Relaxed structures from a DFT study of randomly placed Al atoms on V sites in Al3V (I4/mmm); D022 structure, 6.2 per 100 lattice sites, or 25% of the V sites

They can include metastable forms, forms that only their symmetry keeps from distorting, and reference structures, such as a clean host or a free molecule. Many lattices were held, and may come from another functional. Learned potentials proposed many of the starting structures, and made any amorphous part.

A periodic cell (156 Al and 36 V atoms), relaxed in PBEsol with the lattice free:
192
Lattice="7.6454 -7.6451 8.1636 -11.4481 -3.8339 8.1349 -3.8336 -11.4459 -8.1337" pbc="T T T"
Al -3.804 -9.571 -6.079
V -5.813 -13.332 -4.119
Al -3.882 -11.44 -4.068
Al -1.934 -13.387 -4.047
V -1.889 -9.59 -4.013
Al -3.807 -7.736 -4.004
Al -1.904 -5.736 -4.049
Al -5.808 -15.257 -2.061
Al -1.962 -15.249 -2.019
Al -7.666 -13.358 -2.046
Al -3.927 -13.353 -2.038
Al -11.432 -13.347 -2.04
Al 0.041 -13.333 -1.963
Al -9.561 -11.477 -2.04
Al -5.797 -11.466 -2.039
Al -1.91 -11.428 -2.011
Al -3.849 -9.627 -2.001
Al 0.025 -9.564 -1.983
Al -1.852 -7.705 -2.02
Al -1.834 -3.809 -2.026
Al -1.834 -5.722 -0.072
Al -1.989 -17.2 -0.05
Al 1.987 -17.226 0.025
Al -5.773 -17.146 -0.007
V -11.434 -15.276 0.007
V -7.646 -15.271 0.006
V -3.879 -15.272 -0.04
Al -0.002 -15.326 0.028
Al -13.32 -13.367 0.022
Al -9.544 -13.389 0.012
Al -5.772 -13.383 0.003
Al -1.964 -13.371 -0.02
V -11.422 -11.49 0.034
V -7.666 -11.515 0.006
V -3.861 -11.513 0.013
Al -9.534 -9.613 0.016
Al -5.79 -9.62 0.003
Al -1.915 -9.585 0.048
V -7.694 -7.707 -0.003
V 0.023 -7.653 0.034
Al -3.879 -7.626 -0.019
V 0.081 -3.758 -0.014
Al 1.911 -13.389 0.104
V -0.027 -11.467 0.063
Al 1.882 -9.524 0.061
Al -1.956 -19.066 2.005
Al 1.899 -19.073 2.036
Al -3.856 -17.189 2.023
Al -0.039 -17.248 2.033
Al -2.006 -15.299 2.042
Al -1.965 -11.536 2.044
Al -3.892 -9.607 2.022
Al -9.49 -7.741 2.043
Al -5.814 -7.669 2.015
Al -1.894 -7.611 2.009
Al -7.618 -5.73 2.018
Al -3.866 -5.712 1.987
Al -0.052 -5.698 2
Al -1.893 -3.778 1.982
Al 1.914 -3.769 2.023
Al -0.051 -1.872 1.994
Al -11.384 -17.162 2.058
Al -7.632 -17.173 2.055
Al 1.942 -15.362 2.093
Al -9.509 -15.274 2.069
Al -5.742 -15.288 2.056
Al -13.336 -15.245 2.064
Al -11.41 -13.395 2.073
Al -7.632 -13.404 2.063
Al -3.865 -13.395 2.052
Al -0.053 -13.38 2.083
Al 3.834 -13.422 2.084
Al -13.336 -11.555 2.09
Al -9.501 -11.51 2.063
Al -5.751 -11.514 2.052
Al 1.87 -11.44 2.077
Al -11.374 -9.623 2.078
Al -7.626 -9.621 2.05
Al 0.016 -9.555 2.054
Al 1.902 -7.637 2.068
Al -3.878 -7.614 4.016
Al -0.009 -7.601 4.038
V -5.699 -5.695 4
V -2.017 -5.689 3.979
Al -3.854 -3.776 4.004
Al -11.357 -19.063 4.142
Al -7.596 -19.066 4.099
Al -3.82 -19.086 4.081
Al -0.047 -19.097 4.072
V -5.736 -17.19 4.129
V -1.953 -17.216 4.053
V 1.841 -17.238 4.089
Al -11.412 -15.272 4.112
Al -7.613 -15.293 4.138
Al -3.849 -15.324 4.1
Al -0.079 -15.343 4.062
V -9.481 -13.407 4.129
V -1.996 -13.434 4.089
Al 1.927 -13.423 4.105
Al -11.38 -11.522 4.11
Al -7.605 -11.506 4.101
Al -3.876 -11.526 4.12
Al -0.016 -11.504 4.08
Al 3.798 -11.405 4.123
V -9.434 -9.625 4.102
V -5.73 -9.59 4.087
Al -1.926 -9.547 4.055
V 1.891 -9.55 4.088
Al -11.348 -7.748 4.067
Al -7.587 -7.682 4.082
Al 3.857 -7.636 4.086
Al 1.891 -5.629 4.064
Al -0.122 -3.788 4.055
V -9.488 -17.17 4.159
V -5.74 -13.419 4.16
Al -7.585 -20.982 6.133
Al -0.048 -17.235 6.119
Al 1.822 -15.37 6.12
Al -1.932 -15.336 6.135
Al -0.083 -13.426 6.094
Al 3.807 -13.39 6.112
Al -9.505 -11.484 6.149
Al -1.91 -11.496 6.116
Al 1.833 -11.427 6.119
Al -11.353 -9.594 6.105
Al -7.617 -9.568 6.133
Al -3.869 -9.508 6.103
Al 0.002 -9.519 6.092
Al 3.804 -9.496 6.127
Al -9.489 -7.694 6.127
Al -5.729 -7.619 6.101
Al -1.957 -7.567 6.067
Al 1.884 -7.64 6.073
Al 5.792 -7.579 6.1
Al -11.383 -5.706 6.117
Al -7.577 -5.707 6.088
Al -3.851 -5.704 6.069
Al -0.093 -5.702 6.066
Al 3.875 -5.748 6.112
Al -5.712 -3.803 6.083
Al -9.462 -19.104 6.166
Al -5.691 -19.108 6.155
Al -7.597 -17.239 6.179
Al -3.807 -17.227 6.154
Al -9.556 -15.287 6.159
Al -5.671 -15.315 6.183
Al -7.613 -13.352 6.167
Al -3.816 -13.447 6.16
Al -5.764 -11.469 6.165
Al 1.782 -13.379 8.083
Al 3.787 -11.477 8.117
V -0.061 -11.427 8.117
Al -1.895 -9.477 8.1
Al 1.862 -9.495 8.11
Al 5.75 -9.494 8.099
V -3.801 -7.59 8.105
V -0.057 -7.588 8.082
V 3.805 -7.594 8.098
Al -9.493 -5.7 8.14
Al -5.695 -5.712 8.139
V -11.36 -3.835 8.112
V -7.582 -19.141 8.221
Al -7.628 -15.287 8.214
V -3.762 -15.342 8.234
Al -1.896 -13.421 8.19
V -7.648 -11.433 8.211
Al -3.818 -11.422 8.166
Al -9.519 -9.552 8.179
Al -5.759 -9.472 8.156
V -7.643 -7.579 8.174
Al -5.664 -17.254 8.25
Al -5.709 -13.367 8.251
Al 1.834 -11.424 10.145
Al -0.006 -9.496 10.148
Al 3.806 -9.479 10.126
Al -5.676 -15.322 10.213
Al -3.76 -13.395 10.201
Al -7.649 -13.336 10.222
Al -5.732 -11.401 10.208
Al -1.853 -11.39 10.165
Al -7.572 -9.497 10.2
Al -3.795 -9.452 10.163
Al -5.692 -7.603 10.192
Al -1.896 -7.611 10.159
Al -5.583 -13.401 12.238
Al -1.906 -13.371 12.225
Al 0.041 -11.418 12.208
Al -3.769 -11.345 12.174
V -5.649 -9.48 12.221
V -1.866 -9.501 12.195
V 1.929 -9.537 12.18
Al -1.856 -11.394 14.256

A periodic cell (156 Al and 36 V atoms), relaxed in PBEsol with the lattice free:
192
Lattice="1.8857 -5.7175 12.2304 -13.3758 1.9168 4.1084 -5.7153 -13.3636 -4.0785" pbc="T T T"
Al -7.603 -13.324 -2.021
Al -9.558 -11.53 -2
Al -5.67 -11.508 -2.01
Al -7.586 -9.644 -1.988
Al -5.636 -13.337 0.034
V -15.28 -11.459 0.017
V -11.491 -11.469 0.042
V -7.654 -11.525 0.034
Al -5.661 -9.681 0.025
Al -13.397 -9.579 0.018
Al -9.571 -9.588 0.011
V -11.487 -7.716 -0.014
Al -7.544 -7.677 0.019
Al -3.85 -7.591 0.003
Al -9.562 -5.716 0.045
Al -3.815 -3.795 0.013
Al -1.868 -1.856 0.027
Al -9.585 -13.354 0.063
V -19.048 -11.462 0.054
Al -5.788 -5.616 0.054
Al -7.567 -9.643 2.021
Al -3.77 -9.607 2.046
Al -9.587 -7.683 2.005
Al -11.507 -5.735 2.036
Al -7.68 -5.668 2.028
Al -13.3 -3.78 2.021
Al -1.848 -3.82 2.005
Al -9.6 -3.716 2.039
Al -7.695 -1.831 2.047
Al -3.856 -1.842 2.023
Al -5.639 -15.29 2.058
Al -11.548 -13.348 2.08
Al -7.57 -13.342 2.078
Al -13.411 -11.465 2.082
Al -9.582 -11.453 2.053
Al -5.647 -11.496 2.054
Al -17.146 -11.448 2.078
Al -15.259 -9.561 2.078
Al -11.55 -9.57 2.064
Al -17.167 -7.709 2.09
Al -13.372 -7.652 2.055
Al -5.703 -7.669 2.054
Al -15.226 -5.763 2.055
Al -3.819 -5.678 2.055
Al -5.805 -3.696 2.062
Al -5.778 0.023 2.058
V -5.621 -9.566 4.049
Al -7.595 -7.733 4.021
Al -3.803 -7.607 4.035
V -1.896 -5.69 4.026
Al -15.21 -3.793 4.05
Al -3.841 -3.778 4.037
Al -7.612 -15.295 4.087
V -17.156 -13.36 4.118
V -13.451 -13.356 4.139
V -5.659 -13.438 4.113
Al -9.589 -13.266 4.106
Al -15.288 -11.476 4.119
Al -7.504 -11.467 4.108
Al -3.805 -11.491 4.106
V -17.109 -9.604 4.122
Al -9.55 -9.608 4.075
V -1.962 -9.533 4.124
Al -15.281 -7.645 4.101
Al -11.524 -7.646 4.125
Al -9.516 -5.762 4.057
V -13.37 -5.717 4.076
Al -5.838 -5.657 4.068
Al -11.46 -3.769 4.08
Al -7.716 -3.668 4.06
Al -1.85 -1.895 4.088
V -13.347 -1.837 4.071
V -9.603 -1.806 4.085
V -5.754 -1.83 4.108
Al -11.458 0.04 4.093
Al -7.681 0.032 4.097
Al -11.601 -11.447 4.159
V -13.432 -9.56 4.172
Al -13.403 -15.289 6.124
Al -9.581 -15.307 6.082
Al -5.66 -15.309 6.143
Al -7.561 -13.357 6.121
Al -9.503 -11.445 6.135
Al -7.524 -9.564 6.103
Al -3.813 -9.51 6.145
Al -9.514 -7.663 6.094
Al -5.707 -7.656 6.105
Al -1.943 -7.594 6.11
Al -15.241 -5.68 6.128
Al -11.512 -5.693 6.122
Al -7.645 -5.694 6.109
Al -3.807 -5.693 6.091
Al -13.356 -3.787 6.111
Al -1.898 -3.847 6.106
Al -9.572 -3.742 6.098
Al -5.757 -3.722 6.117
Al -11.462 -1.884 6.12
Al -7.687 -1.869 6.133
Al -13.296 0.027 6.143
Al -9.577 0.009 6.142
Al -15.303 -13.402 6.168
Al -11.545 -13.397 6.154
Al -3.811 -13.403 6.181
Al -17.147 -11.476 6.179
Al -13.482 -11.472 6.196
Al -5.656 -11.463 6.158
Al -2.002 -11.454 6.195
Al -15.295 -9.564 6.182
Al -11.54 -9.55 6.154
Al -13.469 -7.637 6.165
Al -3.849 -1.899 6.158
Al -9.622 -17.23 8.145
V -11.489 -15.318 8.136
Al -9.57 -13.372 8.112
V -7.588 -11.473 8.149
Al -9.458 -9.535 8.119
V -7.613 -7.566 8.065
Al -9.567 -5.686 8.096
Al -5.737 -5.678 8.114
Al -1.911 -5.722 8.146
V -11.451 -3.78 8.145
V -7.669 -3.809 8.106
V -3.803 -3.834 8.123
Al -5.668 -17.235 8.167
Al -7.642 -15.351 8.162
V -15.299 -15.302 8.186
V -3.81 -15.319 8.225
Al -17.166 -13.403 8.205
Al -13.423 -13.414 8.2
Al -5.7 -13.369 8.213
Al -1.939 -13.409 8.231
Al -11.512 -11.394 8.198
Al -5.732 -9.509 8.171
Al -1.97 -9.459 8.222
Al -11.51 -7.681 8.175
V -3.863 -7.571 8.162
Al -13.403 -5.679 8.176
V -0.001 -3.82 8.16
Al -13.311 -1.929 8.164
Al -9.564 -1.9 8.167
Al -5.779 -1.895 8.172
V -15.337 -11.488 8.269
V -3.846 -11.439 8.266
Al -13.516 -9.542 8.262
Al -11.511 -17.177 10.196
Al -17.179 -15.298 10.241
Al -13.399 -15.286 10.213
Al -9.621 -15.301 10.203
Al -11.476 -13.414 10.192
Al -7.661 -13.356 10.221
Al -3.836 -13.362 10.22
Al -9.495 -11.442 10.192
Al -5.767 -11.379 10.225
Al -1.95 -11.402 10.211
Al -11.439 -9.521 10.219
Al -7.646 -9.507 10.192
Al -3.915 -9.474 10.226
Al -13.455 -7.56 10.243
Al -9.498 -7.591 10.159
Al -5.784 -7.57 10.187
Al -1.937 -7.542 10.218
Al -11.469 -5.654 10.176
Al -7.664 -5.678 10.154
Al -3.872 -5.703 10.189
Al 0.01 -5.723 10.195
Al -1.918 -3.884 10.189
Al -13.383 -3.8 10.203
Al -9.569 -3.81 10.179
Al -5.777 -3.815 10.175
Al -11.459 -1.927 10.213
Al -15.313 -13.394 10.259
Al -13.454 -11.506 10.262
Al -11.437 -11.484 12.203
V -9.547 -9.468 12.186
Al -11.44 -7.555 12.196
Al -7.684 -7.558 12.23
V -13.374 -5.669 12.248
V -9.566 -5.676 12.19
V -5.809 -5.684 12.226
Al -11.476 -3.794 12.242
Al -7.688 -3.808 12.231
Al -15.282 -15.294 12.271
V -13.39 -13.397 12.253
Al -13.395 -9.509 12.275
V -5.827 -9.438 12.277
Al -3.897 -7.556 12.251
V -1.917 -5.69 12.261
Al -9.586 -7.556 14.261
Al -13.342 -7.535 14.279
Al -11.464 -5.676 14.277
Al -7.691 -5.685 14.276
Al -9.57 -3.801 14.283

A periodic cell (156 Al and 36 V atoms), relaxed in PBEsol with the lattice free:
192
Lattice="-1.9054 -13.3723 -4.0475 13.3597 -1.9045 -4.0764 5.7229 -5.7636 12.2432" pbc="T T T"
Al 9.516 -15.268 -6.085
Al 11.451 -13.306 -6.098
Al 9.561 -11.457 -6.095
Al 11.449 -9.549 -6.12
Al 7.679 -13.351 -6.048
Al 11.43 -15.285 -4.061
V 13.279 -13.389 -4.104
Al 11.456 -11.448 -4.062
V 9.589 -9.553 -4.065
Al 7.696 -7.604 -4.12
Al 11.425 -7.646 -4.088
V 13.291 -5.798 -4.057
V 9.555 -5.716 -4.096
Al 11.42 -3.845 -4.079
Al 7.697 -15.276 -4.011
Al 1.815 -13.48 -4.037
V 9.591 -13.383 -4.021
Al 3.778 -11.507 -3.977
Al 7.719 -11.487 -3.986
Al 5.737 -9.549 -4.045
V 13.328 -9.521 -4.045
V 5.834 -13.36 -3.943
Al -0.021 -9.511 -2.055
Al 5.734 -7.571 -2.059
Al 7.682 -5.789 -2.07
Al 5.762 -3.848 -2.053
Al 11.445 -17.205 -2.007
Al 9.592 -15.307 -1.965
Al 13.334 -15.301 -2.019
Al -0.04 -13.382 -2.001
Al 3.847 -13.415 -1.969
Al 7.695 -13.439 -1.959
Al 11.463 -13.402 -1.997
Al 5.757 -11.473 -1.993
Al 9.622 -11.485 -1.978
Al 13.312 -11.481 -2.024
Al 1.846 -11.431 -2.024
Al 11.447 -9.558 -2.019
Al 3.752 -9.469 -2.048
Al 7.71 -9.485 -2.035
Al 13.278 -7.651 -2.032
Al 1.852 -7.607 -2.047
Al 9.589 -7.633 -2.039
Al 3.788 -5.767 -2.048
Al 11.436 -5.743 -2.034
Al 13.312 -3.877 -2.041
Al 9.591 -3.826 -2.027
Al 7.685 -1.857 -2.001
Al 5.778 -15.265 -1.943
V 15.203 -3.817 -0.053
Al 13.348 -17.219 0.031
V 3.822 -15.358 0.035
V 15.175 -15.253 0.018
Al 1.871 -13.391 0.006
Al 13.34 -13.385 0.045
V 15.229 -11.494 0.013
Al 3.851 -11.422 0.022
Al 7.619 -11.429 0.033
Al 13.301 -9.605 0.007
Al 1.836 -9.545 -0.012
Al 9.599 -9.527 0.011
Al 5.732 -9.441 -0.041
Al 15.224 -7.686 -0.001
V 3.743 -7.628 -0.011
V 7.712 -7.606 -0.029
V 11.461 -7.642 0.02
Al 5.708 -5.816 0.005
Al 1.877 -5.731 0.023
Al 9.608 -5.746 0.022
Al 13.316 -5.72 -0.003
Al 7.601 -3.867 0.021
Al 3.937 -3.76 -0.002
V 11.478 -3.809 -0.001
Al 1.828 -2.028 -0.021
Al 5.82 -1.828 0.034
Al 9.598 -17.253 0.061
V 7.684 -15.375 0.103
V 11.479 -15.313 0.089
Al 5.746 -13.443 0.096
Al 9.581 -13.419 0.084
V 11.485 -11.499 0.057
Al 1.856 -15.3 2.041
Al 15.286 -13.371 2.049
Al 1.825 -11.469 2.027
Al 9.58 -11.403 2.046
Al 15.278 -9.609 2.049
Al 3.8 -9.503 2.035
Al 7.648 -9.462 2.028
Al 1.862 -7.707 2.035
Al 5.727 -7.654 2.03
Al 3.835 -5.783 2.026
Al 15.254 -5.706 2.031
Al 1.866 -3.821 2.019
Al 13.35 -19.131 2.082
Al 7.707 -17.269 2.098
Al 11.471 -17.26 2.104
Al 15.224 -17.211 2.064
Al 9.597 -15.4 2.099
Al 13.345 -15.36 2.075
Al 5.719 -15.34 2.052
Al 3.747 -13.428 2.069
Al 7.689 -13.437 2.074
Al 11.448 -13.394 2.085
Al 5.727 -11.441 2.061
Al 13.346 -11.416 2.055
Al 11.455 -9.53 2.059
Al 13.314 -7.651 2.055
Al 9.586 -7.636 2.054
Al 7.658 -5.81 2.064
Al 11.47 -5.741 2.056
Al 5.759 -3.842 2.082
Al 9.608 -3.839 2.076
Al 3.809 -1.932 2.07
Al 3.801 -11.487 4.036
V 5.723 -9.541 4.03
V 17.089 -5.794 4.048
Al 3.807 -3.829 4.036
Al 11.488 -19.154 4.146
Al 15.236 -19.105 4.109
V 13.355 -17.232 4.15
Al 5.709 -17.125 4.107
Al 7.769 -15.372 4.116
Al 3.669 -15.285 4.094
Al 15.274 -15.317 4.096
Al 5.79 -13.487 4.087
Al 9.586 -13.36 4.116
Al 13.295 -13.37 4.118
Al 15.303 -11.46 4.076
Al 7.632 -11.394 4.053
Al 11.447 -11.349 4.115
V 9.534 -9.489 4.088
V 13.395 -9.508 4.076
V 17.161 -9.546 4.082
Al 3.836 -7.69 4.074
Al 15.26 -7.664 4.063
Al 7.638 -7.646 4.106
Al 11.456 -7.635 4.118
V 5.752 -5.754 4.081
V 9.546 -5.751 4.121
V 13.389 -5.782 4.068
Al 7.657 -3.871 4.101
V 9.62 -17.311 4.188
Al 11.451 -15.393 4.177
Al 3.732 -17.178 6.116
Al 5.716 -15.297 6.143
Al 3.751 -13.389 6.106
Al 15.307 -13.395 6.097
Al 7.659 -13.347 6.13
Al 17.158 -11.495 6.113
Al 5.717 -11.422 6.09
Al 9.541 -11.363 6.14
Al 13.378 -11.394 6.13
Al 3.818 -9.574 6.101
Al 15.275 -9.561 6.128
Al 7.625 -9.537 6.13
Al 5.716 -7.676 6.129
Al 13.39 -7.67 6.144
Al 17.117 -7.663 6.143
Al 3.852 -5.77 6.119
Al 5.647 -3.843 6.105
Al 9.601 -19.143 6.214
Al 11.485 -17.294 6.215
Al 7.676 -17.23 6.175
Al 9.533 -15.355 6.19
Al 13.416 -15.357 6.175
Al 11.444 -13.336 6.163
Al 11.465 -9.521 6.156
Al 9.544 -7.663 6.165
Al 7.624 -5.793 6.165
Al 11.483 -5.785 6.161
Al 5.722 -17.159 8.145
V 3.813 -15.279 8.13
V 7.582 -15.249 8.13
Al 5.703 -13.37 8.129
Al 9.509 -13.33 8.13
V 3.839 -11.506 8.121
V 7.576 -11.461 8.137
V 11.495 -11.441 8.162
Al 5.689 -9.572 8.153
Al 9.537 -9.579 8.21
Al 13.39 -9.566 8.206
V 7.612 -7.698 8.223
V 11.49 -7.679 8.244
V 15.237 -7.669 8.208
Al 5.693 -5.768 8.195
Al 9.56 -5.778 8.216
Al 5.679 -11.498 10.196
Al 7.567 -9.624 10.197
Al 5.685 -7.735 10.199
Al 9.545 -7.696 10.197
Al 7.596 -5.771 10.166
Al 5.749 -5.76 12.215

A periodic cell (144 Al and 48 V atoms), relaxed in PBEsol with the lattice free:
192
Lattice="7.4843 -7.4859 8.236 -11.2273 -3.7431 8.2366 -3.7418 -11.2268 -8.2345" pbc="T T T"
Al -5.613 -11.227 -6.176
Al -3.742 -9.356 -6.176
V -5.614 -13.099 -4.116
V -1.871 -13.099 -4.116
Al -7.484 -11.227 -4.116
Al -3.742 -11.227 -4.117
V -5.613 -9.356 -4.116
V -1.871 -9.356 -4.116
Al -3.742 -7.484 -4.117
V -1.871 -5.614 -4.117
Al -5.614 -14.97 -2.058
Al -1.871 -14.97 -2.058
Al -11.226 -13.098 -2.058
Al -7.484 -13.098 -2.058
Al -3.742 -13.098 -2.058
Al 0 -13.099 -2.058
Al -9.356 -11.227 -2.058
Al -5.613 -11.227 -2.058
Al -1.871 -11.228 -2.058
Al -7.484 -9.356 -2.058
Al -3.742 -9.356 -2.058
Al 0 -9.356 -2.058
Al -5.613 -7.485 -2.058
Al -1.871 -7.485 -2.058
Al -3.742 -5.613 -2.059
Al -1.871 -3.742 -2.059
Al -1.871 -16.841 0.002
Al 1.872 -16.841 0.002
V -11.227 -14.971 0.003
V -7.485 -14.97 0.002
V -3.743 -14.971 0.002
V 0 -14.971 0.002
Al -13.098 -13.099 0.002
Al -9.355 -13.099 0.002
Al -5.613 -13.099 0.002
Al -1.871 -13.099 0.001
Al 1.872 -13.099 0.001
V -11.227 -11.228 0.002
V -7.485 -11.228 0.002
V -3.743 -11.228 0.002
V 0 -11.228 0.002
Al -9.355 -9.356 0.001
Al -5.613 -9.356 0.001
Al -1.871 -9.356 0.001
Al 1.871 -9.356 0.001
V -7.485 -7.485 0.002
V -3.743 -7.486 0.002
V -0.001 -7.486 0.001
Al -5.613 -5.613 0.001
Al -1.871 -5.614 0.001
V -3.743 -3.743 0.001
V 0 -3.743 0.001
Al -1.871 -1.871 0
V 0 0 0.001
Al -1.871 -18.712 2.06
Al -11.227 -16.842 2.061
Al -7.485 -16.842 2.061
Al -3.742 -16.841 2.06
Al 0 -16.841 2.06
Al -13.098 -14.97 2.061
Al -9.356 -14.97 2.06
Al -5.613 -14.97 2.06
Al -1.871 -14.97 2.06
Al 1.872 -14.97 2.06
Al -11.227 -13.099 2.06
Al -7.485 -13.099 2.06
Al -3.742 -13.099 2.06
Al 0 -13.099 2.06
Al 3.743 -13.099 2.06
Al -13.098 -11.227 2.06
Al -9.356 -11.228 2.06
Al -5.613 -11.228 2.06
Al -1.871 -11.228 2.06
Al 1.871 -11.228 2.06
Al -11.227 -9.356 2.06
Al -7.485 -9.357 2.06
Al -3.743 -9.357 2.06
Al 0 -9.357 2.06
Al -9.355 -7.485 2.06
Al -5.613 -7.485 2.06
Al -1.871 -7.485 2.059
Al 1.871 -7.485 2.059
Al -7.485 -5.614 2.06
Al -3.743 -5.614 2.059
Al 0 -5.614 2.059
Al -5.613 -3.742 2.059
Al -1.871 -3.743 2.059
Al 1.871 -3.743 2.059
Al -3.742 -1.871 2.059
Al 0 -1.872 2.059
Al -7.484 -18.713 4.12
Al -3.742 -18.713 4.12
V -9.356 -16.842 4.12
V -5.614 -16.842 4.12
V -1.872 -16.842 4.12
Al -11.227 -14.97 4.12
Al -7.485 -14.97 4.12
Al -3.742 -14.97 4.12
Al 0 -14.97 4.119
V -9.356 -13.1 4.12
V -5.614 -13.1 4.12
V -1.871 -13.1 4.12
V 1.871 -13.099 4.119
Al -11.227 -11.228 4.119
Al -7.485 -11.228 4.119
Al -3.742 -11.228 4.119
Al 0 -11.228 4.119
Al 3.743 -11.228 4.119
V -9.356 -9.357 4.12
V -5.614 -9.357 4.12
V -1.872 -9.357 4.119
V 1.871 -9.357 4.119
Al -11.227 -7.485 4.119
Al -7.485 -7.485 4.119
Al -3.742 -7.485 4.119
Al 0 -7.485 4.119
Al 3.742 -7.485 4.119
V -9.356 -5.614 4.119
V -5.614 -5.615 4.119
V -1.872 -5.615 4.119
V 1.87 -5.615 4.119
Al -7.485 -3.743 4.119
Al -3.742 -3.743 4.119
Al 0 -3.743 4.118
Al 3.742 -3.743 4.118
V -5.614 -1.872 4.119
Al -7.484 -20.584 6.179
Al -9.356 -18.713 6.179
Al -5.613 -18.713 6.179
Al -7.484 -16.842 6.179
Al -3.742 -16.841 6.178
Al -9.356 -14.971 6.178
Al -5.614 -14.971 6.178
Al -1.871 -14.971 6.178
Al -7.485 -13.099 6.178
Al -3.742 -13.099 6.178
Al 0 -13.099 6.178
Al -9.356 -11.228 6.178
Al -5.614 -11.228 6.178
Al -1.871 -11.228 6.178
Al 1.871 -11.228 6.178
Al -11.227 -9.356 6.178
Al -7.485 -9.357 6.178
Al -3.742 -9.357 6.178
Al 0 -9.357 6.177
Al 3.742 -9.356 6.177
Al -9.356 -7.486 6.178
Al -5.614 -7.486 6.178
Al -1.872 -7.486 6.177
Al 1.871 -7.486 6.177
Al 5.613 -7.486 6.177
Al -11.227 -5.614 6.177
Al -7.485 -5.614 6.177
Al -3.743 -5.614 6.177
Al 0 -5.614 6.177
Al 3.742 -5.614 6.177
Al -9.356 -3.743 6.177
Al -5.614 -3.743 6.177
V -7.485 -18.714 8.238
Al -5.613 -16.842 8.238
V -7.485 -14.971 8.238
V -3.743 -14.971 8.238
Al -5.614 -13.099 8.237
Al -1.871 -13.099 8.237
V -7.486 -11.229 8.238
V -3.743 -11.229 8.237
V -0.001 -11.228 8.237
Al -9.356 -9.357 8.237
Al -5.614 -9.357 8.237
Al -1.871 -9.357 8.237
Al 1.871 -9.357 8.237
V -7.486 -7.486 8.237
V -3.743 -7.486 8.237
V -0.001 -7.486 8.237
V 3.741 -7.486 8.237
Al -9.356 -5.614 8.237
Al -5.614 -5.615 8.237
Al -1.872 -5.614 8.236
Al -5.613 -14.971 10.296
Al -7.485 -13.1 10.296
Al -3.743 -13.1 10.296
Al -5.614 -11.228 10.296
Al -1.871 -11.228 10.295
Al -7.485 -9.357 10.296
Al -3.743 -9.357 10.295
Al 0 -9.357 10.295
Al -5.614 -7.486 10.295
Al -1.871 -7.486 10.295
V -5.614 -13.1 12.355
Al -3.742 -11.228 12.355
V -5.614 -9.358 12.355
V -1.872 -9.358 12.355
